Relaxed surfaces of HfTe2 (P-3m1)

Miller indices refer to the conventional cell with roughly a = 4.0 Å, c = 7.0 Å. A slab's termination, or an adsorbate's site, needn't be the most stable one. Unless it was free, the lattice is the bulk crystal's, which may come from another functional.

A (0001) slab (2 Hf and 4 Te atoms), relaxed in r2SCAN:
6
Lattice="3.9222 0 0 -1.9611 3.3967 0 0 0 25.1714" pbc="T T F"
Te 1.961 1.132 7.284
Hf 0 0 9.058
Te 0 2.264 10.829
Te 1.961 1.132 14.342
Hf 0 0 16.113
Te 0 2.264 17.887

A (0001) slab with H added as an adsorbate (1 H, 6 Hf and 12 Te atoms), relaxed in r2SCAN with the first 9 atoms held:
19
Lattice="0 6.7934 0 -5.8832 3.3967 0 0 0 25.1714" pbc="T T F"
Te -1.961 1.132 6.034
Te -3.922 4.529 6.034
Te 0 4.529 6.034
Hf 0 0 7.808
Hf -1.961 3.397 7.808
Hf -3.922 6.793 7.808
Te -3.922 2.264 9.579
Te 0 2.264 9.579
Te -1.961 5.661 9.579
Te -0.006 4.532 13.112
Te -3.944 4.556 13.077
Te -1.996 7.931 13.077
Hf -0.013 0.031 14.833
Hf -1.995 3.392 14.833
Hf -3.928 6.797 14.884
Te -0.125 2.214 16.689
Te -3.941 2.398 16.689
Te -1.961 5.661 16.651
H -4.543 7.152 16.679

A (0001) slab with H added as an adsorbate (1 H, 6 Hf and 12 Te atoms), relaxed in r2SCAN with the first 9 atoms held:
19
Lattice="0 6.7934 0 -5.8832 3.3967 0 0 0 25.1714" pbc="T T F"
Te -1.961 1.132 6.034
Te -3.922 4.529 6.034
Te 0 4.529 6.034
Hf 0 0 7.808
Hf -1.961 3.397 7.808
Hf -3.922 6.793 7.808
Te -3.922 2.264 9.579
Te 0 2.264 9.579
Te -1.961 5.661 9.579
Te -1.973 1.139 12.846
Te -3.938 4.54 13.273
Te -0.017 4.537 13.273
Hf -0.218 0.126 14.968
Hf -1.979 3.17 14.966
Hf -3.735 6.922 14.966
H -1.977 1.141 15.442
Te -4.091 2.362 16.754
Te -1.978 5.493 16.751
Te -5.746 5.76 16.751

A (0001) slab with N added as an adsorbate (6 Hf, 1 N and 12 Te atoms), relaxed in r2SCAN with the first 9 atoms held:
19
Lattice="0 6.7934 0 -5.8832 3.3967 0 0 0 25.1714" pbc="T T F"
Te -1.961 1.132 6.034
Te -3.922 4.529 6.034
Te 0 4.529 6.034
Hf 0 0 7.808
Hf -1.961 3.397 7.808
Hf -3.922 6.793 7.808
Te -3.922 2.264 9.579
Te 0 2.264 9.579
Te -1.961 5.661 9.579
Te -3.777 4.437 13.145
Te 0 4.69 13.145
Te -2.106 7.834 13.145
Hf 0 0.19 15.006
Hf -1.792 3.292 15.005
Hf -4.092 6.688 15.005
N 0 2.258 15.289
Te -1.961 5.653 16.685
Te -3.922 9.05 16.685
Te 0 2.255 17.419

A (0001) slab with N added as an adsorbate (6 Hf, 1 N and 12 Te atoms), relaxed in r2SCAN with the first 9 atoms held:
19
Lattice="0 6.7934 0 -5.8832 3.3967 0 0 0 25.1714" pbc="T T F"
Te -1.961 1.132 6.034
Te -3.922 4.529 6.034
Te 0 4.529 6.034
Hf 0 0 7.808
Hf -1.961 3.397 7.808
Hf -3.922 6.793 7.808
Te -3.922 2.264 9.579
Te 0 2.264 9.579
Te -1.961 5.661 9.579
Te -1.961 1.132 12.752
Te -3.922 4.529 13.447
Te 0 4.529 13.447
N -1.961 1.132 14.894
Hf -0.169 0.097 15.14
Hf -1.961 3.202 15.14
Hf -3.753 6.891 15.14
Te -4.081 2.356 17.002
Te -1.961 5.478 17.002
Te -5.725 5.753 17.002

A (0001) slab (6 Hf and 12 Te atoms), relaxed in r2SCAN with the first 9 atoms held:
18
Lattice="0 6.7934 0 -5.8832 3.3967 0 0 0 25.1714" pbc="T T F"
Te -1.961 1.132 6.034
Te -3.922 4.529 6.034
Te 0 4.529 6.034
Hf 0 0 7.808
Hf -1.961 3.397 7.808
Hf -3.922 6.793 7.808
Te -3.922 2.264 9.579
Te 0 2.264 9.579
Te -1.961 5.661 9.579
Te -1.961 1.134 13.117
Te -3.922 4.531 13.117
Te 0 4.531 13.117
Hf 0 0.002 14.891
Hf -1.961 3.398 14.892
Hf -3.922 6.795 14.892
Te -3.922 2.266 16.67
Te 0 2.266 16.67
Te -1.961 5.663 16.67

A (0001) slab with N added as an adsorbate (6 Hf, 1 N and 12 Te atoms), relaxed in r2SCAN with the first 12 atoms held:
19
Lattice="0 6.7934 0 -5.8832 3.3967 0 0 0 25.1714" pbc="T T F"
Te -1.961 1.132 6.034
Te -3.922 4.529 6.034
Te 0 4.529 6.034
Hf 0 0 7.808
Hf -1.961 3.397 7.808
Hf -3.922 6.793 7.808
Te -3.922 2.264 9.579
Te 0 2.264 9.579
Te -1.961 5.661 9.579
Te -1.961 1.132 13.092
Te -3.922 4.529 13.092
Te 0 4.529 13.092
Hf -0.121 0.07 15.034
Hf -1.961 3.256 15.034
Hf -3.801 6.864 15.034
N -1.961 1.132 15.159
Te -4.114 2.375 16.866
Te -1.961 5.439 16.866
Te -5.691 5.772 16.866
